Relaxed structures from a DFT study of In on Si's site next to interstitial F in Si (Fd-3m)

They can include metastable forms, forms that only their symmetry keeps from distorting, and reference structures, such as a clean host or a free molecule. Many lattices were held, and may come from another functional. Learned potentials proposed many of the starting structures, and made any amorphous part.

A supercell with the defect (1 F, 1 In and 63 Si atoms), relaxed in r2SCAN:
65
Lattice="10.8884 0 0 0 0 10.8885 0 -10.8885 0" pbc="T T T"
In 3.847 -2.486 0.195
Si 0.706 -10.23 0.65
Si 6.139 -10.177 0.691
Si 3.403 -7.473 0.677
Si 8.901 -7.55 0.674
Si 6.254 -4.89 0.674
Si 0.637 -4.789 0.702
Si 8.831 -2.042 0.678
F 2.979 -1.518 1.939
Si 10.247 -8.884 2.046
Si 4.748 -8.829 2.044
Si 7.577 -6.213 2.044
Si 2.043 -6.118 2.038
Si 10.183 -3.39 2.046
Si 7.477 -0.681 2.038
Si 4.973 -3.622 2.119
Si 1.807 -0.437 2.382
Si 8.828 -10.203 3.404
Si 0.671 -7.467 3.404
Si 6.114 -7.473 3.404
Si 3.399 -4.767 3.402
Si 8.83 -4.759 3.41
Si 6.121 -2.045 3.402
Si 3.377 -10.057 3.53
Si 0.543 -2.029 3.51
Si 7.474 -8.833 4.758
Si 4.749 -6.108 4.766
Si 10.199 -6.11 4.761
Si 2.035 -3.379 4.751
Si 7.468 -3.385 4.768
Si 4.74 -0.671 4.751
Si 10.131 -0.652 4.831
Si 2.006 -8.75 4.851
Si 6.129 -10.221 6.111
Si 3.424 -7.455 6.144
Si 8.84 -7.48 6.125
Si 0.691 -4.765 6.111
Si 6.11 -4.755 6.13
Si 8.821 -2.057 6.129
Si 3.391 -2.032 6.123
Si 0.658 -10.192 6.151
Si 10.189 -3.409 7.447
Si 4.777 -8.833 7.455
Si 10.193 -8.832 7.507
Si 2.047 -6.141 7.466
Si 7.48 -6.118 7.484
Si 4.754 -3.388 7.488
Si 2.037 -0.672 7.483
Si 7.518 -0.679 7.455
Si 3.407 -10.165 8.797
Si 6.128 -7.495 8.843
Si 3.379 -4.8 8.813
Si 8.852 -4.767 8.842
Si 0.628 -2.041 8.791
Si 6.176 -2.012 8.79
Si 8.837 -10.21 8.858
Si 0.678 -7.474 8.856
Si 4.912 -0.511 10.045
Si 1.86 -3.533 10.072
Si 2.06 -8.834 10.196
Si 7.492 -8.84 10.219
Si 4.774 -6.129 10.198
Si 10.192 -6.136 10.222
Si 7.491 -3.404 10.192
Si 10.202 -0.698 10.202

A supercell with the defect (1 F, 1 In and 63 Si atoms), relaxed in HSE06:
65
Lattice="10.8884 0 0 0 0 10.8885 0 -10.8885 0" pbc="T T T"
In 3.855 -2.497 0.179
Si 0.692 -10.214 0.656
Si 6.142 -10.177 0.691
Si 3.402 -7.474 0.68
Si 8.898 -7.545 0.675
Si 6.25 -4.886 0.68
Si 0.638 -4.79 0.702
Si 8.832 -2.042 0.681
F 2.936 -1.509 1.876
Si 4.75 -8.83 2.045
Si 7.576 -6.21 2.045
Si 2.043 -6.118 2.04
Si 10.186 -3.389 2.048
Si 7.479 -0.68 2.04
Si 10.238 -8.873 2.052
Si 4.969 -3.614 2.122
Si 1.796 -0.432 2.381
Si 8.827 -10.201 3.408
Si 0.672 -7.466 3.408
Si 6.115 -7.473 3.404
Si 3.399 -4.767 3.405
Si 8.832 -4.76 3.41
Si 6.125 -2.045 3.406
Si 3.379 -10.066 3.527
Si 0.545 -2.029 3.515
Si 2.007 -8.757 4.846
Si 7.473 -8.833 4.761
Si 4.751 -6.108 4.765
Si 10.199 -6.109 4.764
Si 2.035 -3.38 4.756
Si 7.472 -3.387 4.769
Si 4.743 -0.673 4.755
Si 10.133 -0.651 4.833
Si 6.129 -10.22 6.116
Si 3.426 -7.46 6.138
Si 8.839 -7.48 6.128
Si 0.69 -4.765 6.116
Si 6.112 -4.756 6.13
Si 8.824 -2.059 6.128
Si 3.392 -2.033 6.127
Si 0.66 -10.192 6.153
Si 4.776 -8.832 7.458
Si 10.195 -8.832 7.509
Si 2.049 -6.147 7.459
Si 7.481 -6.118 7.486
Si 4.756 -3.389 7.489
Si 10.19 -3.407 7.451
Si 2.038 -0.672 7.485
Si 7.523 -0.679 7.453
Si 3.407 -10.165 8.799
Si 6.127 -7.494 8.846
Si 3.382 -4.81 8.804
Si 8.851 -4.766 8.845
Si 0.631 -2.041 8.795
Si 6.183 -2.012 8.787
Si 8.839 -10.211 8.859
Si 0.68 -7.474 8.857
Si 4.921 -0.512 10.038
Si 1.863 -3.547 10.059
Si 2.06 -8.834 10.199
Si 7.494 -8.84 10.219
Si 4.774 -6.128 10.202
Si 10.194 -6.135 10.222
Si 7.49 -3.403 10.196
Si 10.203 -0.696 10.206

A supercell with the defect (1 F, 1 In and 63 Si atoms), relaxed in PBEsol:
65
Lattice="10.8884 0 0 0 0 10.8885 0 -10.8885 0" pbc="T T T"
In 3.855 -2.497 0.175
Si 0.722 -10.243 0.64
Si 6.136 -10.18 0.697
Si 8.909 -7.564 0.674
Si 3.403 -7.472 0.677
Si 6.265 -4.898 0.67
Si 0.626 -4.799 0.71
Si 8.828 -2.043 0.677
Si 10.262 -8.9 2.043
Si 4.745 -8.829 2.047
Si 7.588 -6.223 2.046
Si 2.042 -6.122 2.04
Si 10.174 -3.396 2.047
F 3.054 -1.494 1.957
Si 7.476 -0.684 2.039
Si 4.975 -3.63 2.115
Si 1.821 -0.44 2.382
Si 8.828 -10.201 3.401
Si 0.667 -7.468 3.404
Si 6.11 -7.469 3.403
Si 3.393 -4.764 3.401
Si 8.822 -4.757 3.416
Si 6.11 -2.041 3.4
Si 3.374 -10.044 3.544
Si 0.548 -2.037 3.497
Si 7.472 -8.831 4.755
Si 4.748 -6.1 4.763
Si 10.195 -6.11 4.761
Si 2.032 -3.379 4.751
Si 7.456 -3.381 4.768
Si 4.735 -0.668 4.752
Si 10.138 -0.65 4.821
Si 1.999 -8.738 4.864
Si 6.135 -10.227 6.109
Si 8.837 -7.481 6.125
Si 3.434 -7.45 6.15
Si 0.697 -4.773 6.11
Si 6.106 -4.754 6.135
Si 8.827 -2.062 6.117
Si 3.39 -2.033 6.125
Si 0.658 -10.194 6.152
Si 10.189 -3.418 7.438
Si 7.528 -0.682 7.449
Si 4.784 -8.838 7.454
Si 10.19 -8.834 7.507
Si 2.053 -6.139 7.473
Si 7.478 -6.119 7.485
Si 4.749 -3.387 7.495
Si 2.036 -0.674 7.484
Si 3.401 -10.159 8.793
Si 6.124 -7.493 8.845
Si 3.373 -4.789 8.829
Si 8.847 -4.763 8.843
Si 0.618 -2.04 8.785
Si 6.175 -2.005 8.784
Si 8.831 -10.208 8.861
Si 0.672 -7.47 8.854
Si 4.911 -0.503 10.037
Si 1.84 -3.525 10.086
Si 2.057 -8.826 10.192
Si 7.484 -8.842 10.221
Si 4.772 -6.124 10.201
Si 10.184 -6.136 10.22
Si 7.482 -3.397 10.188
Si 10.197 -0.699 10.2

A supercell with the defect (1 F, 1 In and 63 Si atoms), relaxed in RPBE:
65
Lattice="10.8884 0 0 0 0 10.8885 0 -10.8885 0" pbc="T T T"
In 3.871 -2.508 0.162
Si 0.71 -10.232 0.644
Si 6.137 -10.177 0.697
Si 8.906 -7.558 0.673
Si 3.402 -7.472 0.678
Si 6.261 -4.896 0.673
Si 0.629 -4.795 0.708
Si 8.828 -2.042 0.678
F 3.028 -1.496 1.941
Si 10.253 -8.89 2.046
Si 4.745 -8.829 2.048
Si 7.584 -6.221 2.045
Si 2.041 -6.12 2.04
Si 10.176 -3.393 2.047
Si 7.476 -0.682 2.04
Si 4.981 -3.633 2.127
Si 1.807 -0.43 2.385
Si 8.827 -10.201 3.402
Si 0.667 -7.467 3.405
Si 6.112 -7.47 3.404
Si 3.394 -4.766 3.403
Si 8.824 -4.759 3.413
Si 6.117 -2.041 3.404
Si 3.375 -10.047 3.541
Si 0.545 -2.035 3.503
Si 7.472 -8.832 4.757
Si 4.748 -6.103 4.764
Si 10.195 -6.11 4.762
Si 2.032 -3.379 4.753
Si 7.461 -3.385 4.769
Si 4.738 -0.668 4.753
Si 10.135 -0.65 4.825
Si 2 -8.743 4.859
Si 6.131 -10.222 6.112
Si 3.43 -7.453 6.145
Si 8.838 -7.481 6.126
Si 0.693 -4.768 6.111
Si 6.107 -4.754 6.134
Si 8.827 -2.061 6.121
Si 3.39 -2.032 6.125
Si 0.657 -10.193 6.152
Si 10.189 -3.412 7.445
Si 7.527 -0.68 7.448
Si 4.78 -8.835 7.456
Si 10.19 -8.833 7.508
Si 2.048 -6.144 7.466
Si 7.478 -6.119 7.486
Si 4.75 -3.388 7.493
Si 2.036 -0.674 7.484
Si 3.402 -10.161 8.794
Si 6.125 -7.494 8.846
Si 3.373 -4.8 8.817
Si 8.849 -4.765 8.843
Si 0.623 -2.039 8.79
Si 6.181 -2.008 8.783
Si 8.833 -10.209 8.86
Si 0.674 -7.472 8.856
Si 4.923 -0.497 10.03
Si 1.844 -3.539 10.072
Si 2.058 -8.83 10.195
Si 7.487 -8.842 10.221
Si 4.771 -6.126 10.201
Si 10.187 -6.135 10.221
Si 7.486 -3.401 10.191
Si 10.199 -0.698 10.202
